Relaxed structures: Ibam Ba2ZnBi2(010) on I4/mmm SrO2(001)

1 cell of Ba2ZnBi2(010) on 4 of SrO2(001), with [100] along [100]; the film is strained by −0.4% and −3.3% in the plane and +1.3% along its normal. The learned potential PET-MAD placed the film on the substrate, for up to three pairs of terminations. DFT then relaxed up to 6 Å on each side of the interface, with the rest of the substrate held and the rest of the film rigid, and the same atoms of each slab alone.

The interface (16 Ba, 16 Bi, 48 O, 24 Sr and 8 Zn atoms), relaxed in r2SCAN+rVV10:
112
Lattice="7.0633 0 0 0 7.0633 0 0 0 60.48" pbc="T T F"
O 3.528 3.525 6.886
O 7.059 3.525 6.886
O 3.528 7.056 6.886
O 7.059 7.056 6.886
Sr 1.762 1.759 7.684
Sr 5.294 1.759 7.684
Sr 1.762 5.291 7.684
Sr 5.294 5.291 7.684
O 3.528 3.525 8.394
O 7.06 3.525 8.394
O 3.528 7.057 8.394
O 7.06 7.057 8.394
O 1.756 1.771 10.237
O 5.288 1.771 10.237
O 1.756 5.303 10.237
O 5.288 5.303 10.237
Sr 3.527 0.001 10.988
Sr 7.059 0.001 10.988
Sr 3.527 3.532 10.988
Sr 7.059 3.532 10.988
O 1.766 1.766 11.729
O 5.298 1.766 11.729
O 1.766 5.298 11.729
O 5.298 5.298 11.729
O 0 0 13.551
O 3.532 0 13.551
O 0 3.532 13.551
O 3.532 3.532 13.551
Sr 1.766 1.766 14.3
Sr 5.298 1.766 14.3
Sr 1.766 5.298 14.3
Sr 5.298 5.298 14.3
O 0 0 15.049
O 3.532 0 15.049
O 0 3.532 15.049
O 3.532 3.532 15.049
O 1.766 1.766 16.871
O 5.298 1.766 16.871
O 1.766 5.298 16.871
O 5.298 5.298 16.871
Sr 0 0 17.62
Sr 3.532 0 17.62
Sr 0 3.532 17.62
Sr 3.532 3.532 17.62
O 1.766 1.766 18.369
O 5.298 1.766 18.369
O 1.766 5.298 18.369
O 5.298 5.298 18.369
O 0 0 20.191
O 3.532 0 20.191
O 0 3.532 20.191
O 3.532 3.532 20.191
Sr 5.294 1.765 20.867
Sr 1.788 5.297 20.852
Sr 5.279 5.297 20.954
Sr 1.792 1.765 21.147
O 3.559 3.546 21.687
O 0.002 3.563 21.662
O 0.003 7.03 21.663
O 3.558 7.047 21.687
O 5.273 5.298 23.487
O 1.71 1.766 23.668
O 5.237 1.765 23.655
O 1.836 5.296 23.699
Sr -0.001 0 24.035
Sr 7.062 3.531 24.034
Sr 3.486 0.061 24.369
Sr 3.486 3.467 24.373
O 5.322 5.297 24.997
O 5.649 1.765 25.091
O 1.606 5.294 25.173
O 3.116 1.757 26.348
Ba 5.191 1.753 27.606
Ba 1.151 5.287 27.654
Bi 1.719 1.754 27.952
Bi 4.635 5.284 28.062
Zn 3.245 3.537 29.702
Zn 3.245 7.032 29.702
Bi 4.776 1.752 31.338
Bi 1.691 5.286 31.315
Ba 5.269 5.283 31.675
Ba 1.252 1.754 31.757
Ba 4.733 1.747 34.994
Ba 1.798 5.288 34.989
Bi 1.213 1.766 35.332
Bi 5.316 5.271 35.337
Zn 6.8 3.515 36.984
Zn 6.802 7.045 36.973
Bi 5.322 1.738 38.62
Bi 1.217 5.296 38.618
Ba 1.803 1.754 38.962
Ba 4.735 5.279 38.962
Ba 5.33 1.756 42.276
Ba 1.202 5.278 42.281
Bi 1.785 1.739 42.624
Bi 4.745 5.298 42.619
Zn 3.27 3.514 44.259
Zn 3.268 7.046 44.271
Bi 4.748 1.764 45.905
Bi 1.79 5.27 45.906
Ba 1.203 1.747 46.248
Ba 5.335 5.286 46.248
Ba 4.733 1.747 49.567
Ba 1.798 5.288 49.563
Bi 1.228 1.752 49.937
Bi 5.304 5.284 49.941
Zn 6.803 3.52 51.548
Zn 6.801 7.053 51.55
Bi 5.307 1.76 53.206
Bi 1.232 5.286 53.203
Ba 1.75 1.75 53.509
Ba 4.792 5.288 53.514

The strained slab of Ibam Ba2ZnBi2(010) alone (16 Ba, 16 Bi and 8 Zn atoms), relaxed in r2SCAN+rVV10:
40
Lattice="7.0633 0 0 0 7.0633 0 0 0 40.32" pbc="T T F"
Ba 5.255 1.764 7.344
Ba 1.221 5.296 7.346
Bi 1.738 1.764 7.592
Bi 4.737 5.296 7.592
Zn 3.239 3.529 9.241
Zn 3.239 7.062 9.241
Bi 4.733 1.763 10.885
Bi 1.746 5.295 10.884
Ba 1.191 1.764 11.212
Ba 5.289 5.294 11.211
Ba 4.717 1.75 14.531
Ba 1.782 5.291 14.527
Bi 1.197 1.769 14.87
Bi 5.3 5.274 14.875
Zn 6.784 3.518 16.521
Zn 6.786 7.048 16.51
Bi 5.306 1.741 18.157
Bi 1.201 5.299 18.156
Ba 1.787 1.757 18.499
Ba 4.718 5.282 18.499
Ba 5.314 1.759 21.813
Ba 1.185 5.282 21.818
Bi 1.768 1.743 22.161
Bi 4.729 5.301 22.156
Zn 3.254 3.517 23.797
Zn 3.252 7.05 23.808
Bi 4.732 1.767 25.442
Bi 1.774 5.273 25.444
Ba 1.187 1.75 25.786
Ba 5.319 5.289 25.786
Ba 4.717 1.75 29.105
Ba 1.782 5.291 29.1
Bi 1.211 1.755 29.474
Bi 5.288 5.288 29.478
Zn 6.787 3.523 31.086
Zn 6.785 7.056 31.087
Bi 5.291 1.763 32.744
Bi 1.216 5.289 32.741
Ba 1.734 1.754 33.046
Ba 4.776 5.291 33.051
